Relaxed point defects in Rb2US4 (I4/mmm)

Each is one defect in a periodic cell, named by the atoms that it adds and removes. Nearby atoms may have rearranged, and its site needn't be the most stable one. Unless it was free, the lattice is the bulk crystal's, which may come from another functional.

One interstitial H atom (HRb16S32U8, charge +1), loosely relaxed in HSE06:
57
Lattice="-10.3103 0 0 0 -10.3103 0 -5.1552 -5.1552 16.3407" pbc="T T T"
U -10.309 -5.166 0.031
S -7.745 -5.175 0.006
S -2.562 -5.181 0.006
S -10.302 -7.826 0.126
S -10.312 -2.524 0.073
S -5.157 -10.334 2.355
Rb -7.639 -7.731 2.425
Rb -2.664 -7.732 2.425
S -5.154 -5.176 2.383
S -10.31 -5.134 2.404
Rb -7.586 -2.642 2.4
Rb -2.723 -2.645 2.4
S -10.299 -10.178 2.592
H -10.29 -1.197 2.859
Rb -5.157 -10.299 5.821
S -7.738 -7.729 5.769
S -2.573 -7.73 5.77
Rb -10.311 -5.153 5.836
Rb -5.156 -5.155 5.823
S -7.76 -2.557 5.754
S -2.551 -2.556 5.754
Rb -10.311 -10.272 5.93
S -5.156 -2.569 8.137
S -10.311 -12.881 8.188
U -7.734 -12.878 8.162
U -2.578 -12.878 8.162
S -7.727 -10.301 8.182
S -2.585 -10.301 8.182
S -10.311 -7.718 8.19
U -7.731 -7.723 8.173
S -5.155 -7.726 8.163
U -2.58 -7.723 8.173
S -7.732 -5.145 8.158
S -2.579 -5.145 8.158
Rb -10.31 -10.305 10.521
Rb -5.155 -10.309 10.514
Rb -10.31 -5.146 10.509
Rb -5.156 -5.141 10.473
S -12.908 -12.885 10.565
S -7.715 -12.884 10.566
S -12.899 -7.717 10.576
S -7.723 -7.718 10.576
Rb -12.865 -12.88 13.916
Rb -7.752 -12.88 13.917
S -10.309 -10.336 13.941
Rb -12.869 -7.77 13.916
Rb -7.75 -7.771 13.916
S -10.304 -5.166 13.934
S -5.158 -5.147 13.852
S -5.154 -10.343 13.997
U -5.154 -5.17 16.235
S -10.306 -12.913 16.323
U -10.309 -10.332 16.327
S -10.309 -7.749 16.303
S -12.93 -5.178 16.309
U -10.309 -5.173 16.308
S -7.686 -5.185 16.32

One interstitial H atom (HRb16S32U8, atomic moments summing to 1 μB), loosely relaxed in HSE06:
57
Lattice="-10.3103 0 0 0 -10.3103 0 -5.1552 -5.1552 16.3407" pbc="T T T"
U -10.309 -5.167 0.04
S -7.731 -5.186 0.007
S -2.576 -5.173 0.006
S -10.32 -7.758 0.12
S -10.296 -2.587 0.077
S -5.16 -10.34 2.389
Rb -7.665 -7.753 2.378
Rb -2.645 -7.751 2.379
S -5.154 -5.175 2.401
S -10.31 -5.137 2.438
Rb -7.609 -2.627 2.353
Rb -2.695 -2.624 2.354
S -10.303 -10.186 2.636
H -10.275 -1.21 2.886
Rb -5.157 -10.297 5.795
S -7.735 -7.723 5.768
S -2.577 -7.725 5.768
Rb -10.311 -5.152 5.815
Rb -5.157 -5.151 5.802
S -7.758 -2.557 5.754
S -2.554 -2.556 5.754
Rb -10.312 -10.269 5.915
S -5.156 -12.875 8.138
S -10.311 -12.879 8.187
U -7.734 -12.875 8.161
U -2.578 -12.875 8.161
S -7.725 -10.299 8.179
S -2.586 -10.298 8.18
S -10.311 -7.715 8.188
U -7.732 -7.72 8.172
S -5.156 -7.725 8.164
U -2.58 -7.72 8.172
S -7.734 -5.142 8.16
S -2.578 -5.142 8.159
Rb -10.311 -10.302 10.543
Rb -5.156 -10.306 10.548
Rb -10.31 -5.142 10.538
Rb -5.156 -5.14 10.495
S -12.902 -12.875 10.563
S -7.721 -12.875 10.562
S -12.893 -7.722 10.573
S -7.731 -7.724 10.573
S -5.158 -5.159 13.757
S -10.309 -10.341 13.924
S -10.302 -5.167 13.918
Rb -12.91 -12.92 13.96
Rb -7.707 -12.921 13.961
S -5.153 -10.341 13.983
Rb -12.91 -7.737 13.957
Rb -7.708 -7.735 13.956
U -5.154 -5.167 16.195
S -10.304 -12.901 16.325
U -10.309 -10.335 16.325
S -10.312 -7.765 16.301
S -12.867 -5.174 16.32
U -10.309 -5.176 16.317
S -7.75 -5.19 16.334
